Relaxed structures: Fm-3m TaC(100) on I-42d CuAlS2(101)

9 cells of TaC(100) on 3 of CuAlS2(101), with [01-2] along [1-3-1]; the film is strained by +5.0% and −1.2% in the plane and −0.3% along its normal. The learned potential PET-MAD placed the film on the substrate, for up to three pairs of terminations. DFT then relaxed up to 6 Å on each side of the interface, with the rest of the substrate held and the rest of the film rigid, and the same atoms of each slab alone.

The interface (24 Al, 54 C, 24 Cu, 48 S and 54 Ta atoms), relaxed in r2SCAN+rVV10:
204
Lattice="7.9158 5.8518 0 -7.9158 5.8518 0 0 0 44.8" pbc="T T F"
S 1.328 1.626 6.804
S -1.311 7.478 6.804
S 3.966 7.478 6.804
S -3.97 5.178 7.736
S 1.307 5.178 7.736
S 6.584 5.178 7.736
Al -3.052 3.203 7.962
Al 2.225 3.203 7.962
Al -0.414 9.055 7.962
Al 0.011 0.973 8.442
Al -2.628 6.825 8.442
Al 2.65 6.825 8.442
S -1.227 2.791 9.145
S -3.866 8.643 9.145
S 1.412 8.643 9.145
Cu -5.121 4.574 9.604
Cu 0.156 4.574 9.604
Cu 5.434 4.574 9.604
S -6.626 6.269 10.258
S -1.349 6.269 10.258
S 3.929 6.269 10.258
Cu -2.68 2.208 10.808
Cu 2.597 2.208 10.808
Cu -0.042 8.059 10.808
S -3.945 4.004 11.485
S 1.332 4.004 11.485
S -1.307 9.855 11.485
Al -2.639 5.755 12.032
Al 2.639 5.755 12.032
Al 0 11.607 12.032
S -1.285 1.663 12.621
S -3.923 7.515 12.621
S 1.354 7.515 12.621
Al 0 3.424 13.21
Al -2.639 9.276 13.21
Al 2.639 9.276 13.21
S -6.597 5.169 13.768
S -1.319 5.169 13.768
S 3.958 5.169 13.768
Cu -5.277 6.945 14.387
Cu 0 6.945 14.387
Cu 5.277 6.945 14.387
S 1.285 2.853 14.976
S -1.354 8.705 14.976
S 3.923 8.705 14.976
Cu -2.639 4.614 15.565
Cu 2.639 4.614 15.565
Cu 0 10.466 15.565
S -3.958 6.39 16.185
S 1.319 6.39 16.185
S 6.597 6.39 16.185
Al 0 2.283 16.743
Al -2.639 8.134 16.743
Al 2.639 8.134 16.743
S -1.285 4.043 17.331
S 3.993 4.043 17.331
S 1.354 9.895 17.331
Al -5.277 5.803 17.92
Al 0 5.803 17.92
Al 5.277 5.803 17.92
S 1.319 1.696 18.478
S -1.319 7.548 18.478
S 3.958 7.548 18.478
Cu -2.639 3.472 19.098
Cu 2.639 3.472 19.098
Cu 0 9.324 19.098
S -3.983 5.236 19.697
S 1.268 5.231 19.71
S 6.6 5.233 19.672
Cu -0.032 1.178 20.277
Cu -2.6 6.972 20.312
Cu 2.652 6.977 20.299
S -3.9 8.802 20.822
S -1.373 2.944 20.904
S 1.322 8.76 20.887
Al 5.375 4.631 21.47
Al -5.281 4.651 21.457
Al -0.062 4.674 21.461
S -6.54 6.439 21.983
S 4.144 6.442 21.967
S -1.288 6.447 22.126
Al 2.644 2.398 22.507
Al -2.643 2.423 22.714
Al 0.124 8.136 22.72
S 1.259 4.043 23.186
S -4.035 4.153 23.311
Cu 2.518 5.848 23.274
S -1.234 9.889 23.27
Cu -0.098 0.122 23.587
Cu -2.951 6.134 23.612
S 1.486 7.484 24.308
S -1.383 1.762 24.375
S -4.21 7.807 24.356
Cu 0.537 2.853 24.985
Cu -2.423 9.059 24.984
Cu 2.316 9.502 24.95
C 0.856 2.424 26.848
C -1.818 4.439 26.844
C 2.598 5.063 26.842
C 1.71 9.647 26.822
C 6.995 5.691 26.9
C -4.419 6.34 26.946
C -0.055 6.983 26.928
C 4.349 7.629 26.886
C -2.667 8.98 26.903
Ta -1.421 2.165 26.959
Ta 3.057 2.741 26.962
Ta 0.378 4.814 27.041
Ta 4.781 5.427 27.038
Ta -6.625 5.984 27.042
Ta 2.153 7.321 26.975
Ta -3.967 4.143 27.055
Ta -2.2 6.62 27.067
Ta -0.492 9.301 27.053
C -1.359 2.132 29.108
Ta 0.854 2.438 29.104
C 3.029 2.821 29.088
C -4.002 4.12 29.112
C 0.395 4.75 29.099
Ta 2.591 5.031 29.131
C 4.795 5.387 29.096
Ta 6.988 5.839 29.145
C -6.628 5.997 29.095
C -2.22 6.65 29.116
C 2.176 7.291 29.102
Ta 4.337 7.684 29.142
Ta -2.686 8.939 29.142
C -0.502 9.344 29.103
Ta 1.718 9.523 29.143
Ta -1.764 4.277 29.163
Ta -4.454 6.467 29.167
Ta -0.017 7.088 29.169
Ta -1.362 2.143 31.303
C 0.837 2.474 31.339
Ta 3.034 2.782 31.296
Ta -4.002 4.082 31.302
C -1.808 4.429 31.344
Ta 0.389 4.748 31.294
C 2.601 5.065 31.34
Ta 4.811 5.379 31.298
C 6.997 5.706 31.343
Ta -6.644 6.07 31.29
Ta -2.249 6.736 31.303
Ta 2.168 7.344 31.294
C -2.68 8.985 31.347
Ta -0.462 9.248 31.289
C 1.724 9.63 31.337
C -4.436 6.355 31.355
C -0.036 6.992 31.358
C 4.36 7.658 31.352
C -1.359 2.14 33.541
Ta 0.84 2.465 33.541
C 3.039 2.79 33.541
C -3.997 4.091 33.541
Ta -1.798 4.416 33.541
C 0.4 4.741 33.541
Ta 2.599 5.066 33.541
C 4.798 5.391 33.541
Ta 6.997 5.716 33.541
C -6.636 6.041 33.541
Ta -4.437 6.366 33.541
C -2.238 6.691 33.541
Ta -0.039 7.016 33.541
C 2.16 7.342 33.541
Ta 4.358 7.667 33.541
Ta -2.678 8.967 33.541
C -0.479 9.292 33.541
Ta 1.72 9.617 33.541
Ta -1.359 2.141 35.705
Ta 3.039 2.791 35.705
Ta -3.998 4.092 35.705
Ta 0.4 4.742 35.705
Ta 4.798 5.392 35.705
Ta -6.636 6.042 35.705
Ta -2.238 6.693 35.705
Ta 2.159 7.343 35.705
Ta -0.479 9.293 35.705
C 0.839 2.465 35.777
C -1.8 4.416 35.777
C 2.598 5.066 35.777
C 6.995 5.716 35.777
C -4.439 6.366 35.777
C -0.041 7.016 35.777
C 4.357 7.667 35.777
C -2.68 8.967 35.777
C 1.718 9.617 35.777
Ta 0.842 2.469 37.825
Ta -1.797 4.42 37.825
Ta 2.601 5.07 37.825
Ta 6.999 5.72 37.825
Ta -4.435 6.37 37.825
Ta -0.038 7.021 37.825
Ta 4.36 7.671 37.825
Ta -2.676 8.971 37.825
Ta 1.721 9.621 37.825
C -1.357 2.142 38.035
C 3.041 2.792 38.035
C -3.995 4.093 38.035
C 0.402 4.743 38.035
C 4.8 5.393 38.035
C -6.634 6.043 38.035
C -2.236 6.694 38.035
C 2.162 7.344 38.035
C -0.477 9.294 38.035

The strained slab of Fm-3m TaC(100) alone (54 C and 54 Ta atoms), relaxed in r2SCAN+rVV10:
108
Lattice="7.9158 5.8518 0 -7.9158 5.8518 0 0 0 25.6" pbc="T T F"
C 0.84 2.49 7.204
C -1.798 4.441 7.204
C 2.599 5.091 7.204
C 6.997 5.741 7.204
C -4.437 6.391 7.204
C -0.039 7.042 7.204
C 4.358 7.692 7.204
C -2.678 8.992 7.204
C 1.72 9.642 7.204
Ta -1.359 2.166 7.398
Ta 3.039 2.816 7.398
Ta -3.997 4.116 7.398
Ta 0.4 4.766 7.398
Ta 4.798 5.417 7.398
Ta -6.636 6.067 7.398
Ta -2.238 6.717 7.398
Ta 2.16 7.367 7.398
Ta -0.479 9.318 7.398
C -1.359 2.165 9.456
Ta 0.84 2.491 9.514
C 3.039 2.816 9.456
C -3.997 4.116 9.456
Ta -1.798 4.441 9.514
C 0.4 4.766 9.456
Ta 2.599 5.091 9.514
C 4.798 5.416 9.456
Ta 6.997 5.742 9.514
C -6.636 6.066 9.456
Ta -4.437 6.392 9.514
C -2.238 6.717 9.456
Ta -0.039 7.042 9.514
C 2.16 7.367 9.456
Ta 4.358 7.692 9.514
Ta -2.678 8.993 9.514
C -0.479 9.318 9.456
Ta 1.72 9.643 9.514
Ta -1.358 2.167 11.664
C 0.841 2.493 11.712
Ta 3.039 2.818 11.664
Ta -3.997 4.118 11.664
C -1.798 4.443 11.712
Ta 0.401 4.768 11.664
C 2.6 5.094 11.712
Ta 4.799 5.419 11.664
C 6.997 5.744 11.712
Ta -6.635 6.069 11.664
C -4.437 6.394 11.712
Ta -2.238 6.719 11.664
C -0.039 7.044 11.712
Ta 2.16 7.369 11.664
C 4.359 7.694 11.712
C -2.678 8.995 11.712
Ta -0.479 9.32 11.664
C 1.72 9.645 11.712
C -1.358 2.165 13.904
Ta 0.84 2.49 13.904
C 3.039 2.815 13.904
C -3.997 4.116 13.904
Ta -1.798 4.441 13.904
C 0.401 4.766 13.904
Ta 2.6 5.091 13.904
C 4.798 5.416 13.904
Ta 6.997 5.741 13.904
C -6.636 6.066 13.904
Ta -4.437 6.391 13.904
C -2.238 6.716 13.904
Ta -0.039 7.042 13.904
C 2.16 7.367 13.904
Ta 4.359 7.692 13.904
Ta -2.678 8.992 13.904
C -0.479 9.317 13.904
Ta 1.72 9.642 13.904
Ta -1.359 2.166 16.068
C 0.839 2.49 16.14
Ta 3.039 2.817 16.068
Ta -3.997 4.117 16.068
C -1.8 4.441 16.14
Ta 0.4 4.767 16.068
C 2.598 5.091 16.14
Ta 4.798 5.417 16.068
C 6.995 5.741 16.14
Ta -6.636 6.067 16.068
C -4.439 6.391 16.14
Ta -2.238 6.718 16.068
C -0.041 7.042 16.14
Ta 2.159 7.368 16.068
C 4.357 7.692 16.14
C -2.679 8.992 16.14
Ta -0.479 9.319 16.068
C 1.718 9.642 16.14
Ta 0.842 2.494 18.187
Ta -1.797 4.445 18.187
Ta 2.601 5.095 18.187
Ta 6.999 5.745 18.187
Ta -4.435 6.396 18.187
Ta -0.037 7.046 18.187
Ta 4.36 7.696 18.187
Ta -2.676 8.996 18.187
Ta 1.722 9.647 18.187
C -1.356 2.167 18.397
C 3.041 2.817 18.397
C -3.995 4.118 18.397
C 0.403 4.768 18.397
C 4.8 5.418 18.397
C -6.634 6.069 18.397
C -2.236 6.719 18.397
C 2.162 7.369 18.397
C -0.477 9.319 18.397

The interface (24 Al, 54 C, 24 Cu, 48 S and 54 Ta atoms), relaxed in r2SCAN+rVV10:
204
Lattice="7.9158 5.8518 0 -7.9158 5.8518 0 0 0 44.8" pbc="T T F"
S -1.652 3.98 6.932
S 3.625 3.98 6.932
S 0.986 9.832 6.932
Cu -0.097 2.683 7.541
Cu -2.736 8.535 7.541
Cu 2.542 8.535 7.541
Cu -5.603 5.254 8.17
Cu -0.326 5.254 8.17
Cu 4.951 5.254 8.17
S 1.429 1.525 8.471
S -1.209 7.377 8.471
S 4.068 7.377 8.471
Al -2.554 3.387 8.874
Al 2.724 3.387 8.874
Al 0.085 9.239 8.874
S -3.888 5.112 9.588
S 1.389 5.112 9.588
S 6.666 5.112 9.588
Al -0.009 1.062 10.17
Al -2.648 6.914 10.17
Al 2.629 6.914 10.17
S -1.331 2.801 10.727
S -3.969 8.653 10.727
S 1.308 8.653 10.727
Cu -5.279 4.571 11.331
Cu -0.001 4.571 11.331
Cu 5.276 4.571 11.331
S -6.631 6.326 11.926
S -1.354 6.326 11.926
S 3.923 6.326 11.926
Cu -2.639 2.234 12.515
Cu 2.639 2.234 12.515
Cu 0 8.086 12.515
S -3.958 4.01 13.135
S 1.319 4.01 13.135
S -1.319 9.862 13.135
Al -2.639 5.755 13.692
Al 2.639 5.755 13.692
Al 0 11.607 13.692
S -1.285 1.663 14.281
S -3.923 7.515 14.281
S 1.354 7.515 14.281
Al 0 3.424 14.87
Al -2.639 9.276 14.87
Al 2.639 9.276 14.87
S -6.597 5.169 15.428
S -1.319 5.169 15.428
S 3.958 5.169 15.428
Cu -5.277 6.945 16.047
Cu 0 6.945 16.047
Cu 5.277 6.945 16.047
S 1.285 2.853 16.636
S -1.354 8.705 16.636
S 3.923 8.705 16.636
Cu -2.639 4.614 17.225
Cu 2.639 4.614 17.225
Cu 0 10.466 17.225
S -3.958 6.39 17.845
S 1.319 6.39 17.845
S 6.597 6.39 17.845
Al 0 2.283 18.403
Al -2.639 8.134 18.403
Al 2.639 8.134 18.403
S -1.285 4.043 18.991
S 3.993 4.043 18.991
S 1.354 9.895 18.991
Al -5.31 5.835 19.538
Al 0.036 5.783 19.592
Al 5.253 5.829 19.556
S -1.281 7.529 20.137
S 1.315 1.724 20.154
S 3.95 7.567 20.174
Cu -2.665 3.544 20.763
Cu 0.027 9.327 20.823
Cu 2.787 3.394 20.863
S 1.402 5.215 21.301
S 6.509 5.25 21.305
S -4.1 5.266 21.302
Cu -0.063 1.174 21.909
Cu -2.469 6.823 21.952
Cu 2.707 6.998 22.051
S -1.303 2.992 22.526
S -3.765 8.57 22.623
S 1.277 8.657 22.659
Al -5.608 4.776 22.972
Al 0.16 4.621 23.088
Al 5.138 4.731 23.056
S -1.135 6.299 23.823
S -6.765 6.55 23.796
S 4.074 6.569 23.936
Al -2.72 2.69 24.286
S 1.954 4.148 24.367
S -3.946 4.618 24.389
Al -5.102 7.912 24.421
S -1.038 10.208 24.371
Al -0.132 8.181 24.508
C -4.916 7.378 26.463
C -0.567 7.967 26.643
C 6.467 6.682 26.748
Ta 0.762 1.144 26.83
C 0.269 3.426 26.791
C 4.661 4.139 26.774
Ta -4.508 4.918 26.83
C -2.322 5.375 26.829
C 2.034 6.079 26.786
Ta 4.229 6.443 26.845
C 3.811 8.601 26.779
Ta -1.126 10.347 26.835
C 1.196 10.596 26.771
Ta -1.827 3.054 26.933
Ta 2.423 3.93 26.855
Ta -0.176 5.667 26.934
Ta -2.733 7.545 26.883
Ta 1.639 8.238 26.929
C 0.736 1.165 28.952
C -1.893 3.082 29.015
Ta 0.344 3.413 29.044
C 2.507 3.719 28.993
Ta 4.658 4.077 28.994
C -4.546 5.087 28.99
Ta -2.376 5.383 29.045
C -0.151 5.73 28.99
C 4.26 6.385 28.98
Ta 6.478 6.567 29.022
Ta -4.984 7.332 28.968
C -2.779 7.649 28.951
Ta -0.605 8.125 28.992
C 1.611 8.291 28.984
Ta 3.824 8.718 29.039
C -1.029 10.269 28.998
Ta 1.197 10.628 28.991
Ta 2.082 5.949 29.051
Ta 0.74 1.167 31.162
Ta -1.913 3.154 31.204
C 0.295 3.417 31.234
Ta 2.494 3.805 31.177
C 4.697 4.08 31.22
Ta -4.539 5.024 31.174
C -2.34 5.393 31.238
Ta -0.135 5.671 31.173
C 2.052 6.062 31.237
Ta 4.249 6.351 31.185
C 6.451 6.698 31.225
C -4.975 7.337 31.188
Ta -2.772 7.655 31.16
C -0.584 7.981 31.205
Ta 1.609 8.324 31.181
C 3.813 8.616 31.236
Ta -1.023 10.26 31.185
C 1.172 10.587 31.219
C 0.737 1.16 33.42
C -1.902 3.111 33.42
Ta 0.297 3.436 33.42
C 2.496 3.761 33.42
Ta 4.695 4.086 33.42
C -4.54 5.061 33.42
Ta -2.341 5.386 33.42
C -0.143 5.711 33.42
Ta 2.056 6.037 33.42
C 4.255 6.362 33.42
Ta 6.454 6.687 33.42
Ta -4.98 7.337 33.42
C -2.781 7.662 33.42
Ta -0.583 7.987 33.42
C 1.616 8.312 33.42
Ta 3.815 8.637 33.42
C -1.022 10.263 33.42
Ta 1.177 10.588 33.42
Ta 0.737 1.161 35.584
Ta -1.902 3.112 35.584
Ta 2.496 3.762 35.584
Ta -4.541 5.062 35.584
Ta -0.143 5.713 35.584
Ta 4.255 6.363 35.584
Ta -2.782 7.663 35.584
Ta 1.616 8.313 35.584
Ta -1.022 10.264 35.584
C 0.295 3.436 35.656
C 4.693 4.086 35.656
C -2.343 5.386 35.656
C 2.054 6.037 35.656
C 6.452 6.687 35.656
C -4.982 7.337 35.656
C -0.584 7.987 35.656
C 3.813 8.637 35.656
C 1.175 10.588 35.656
Ta 0.299 3.44 37.704
Ta 4.696 4.09 37.704
Ta -2.34 5.391 37.704
Ta 2.058 6.041 37.704
Ta 6.456 6.691 37.704
Ta -4.978 7.341 37.704
Ta -0.581 7.991 37.704
Ta 3.817 8.642 37.704
Ta 1.178 10.592 37.704
C 0.739 1.162 37.913
C -1.9 3.113 37.913
C 2.498 3.763 37.913
C -4.538 5.063 37.913
C -0.141 5.714 37.913
C 4.257 6.364 37.913
C -2.779 7.664 37.913
C 1.618 8.314 37.913
C -1.02 10.265 37.913
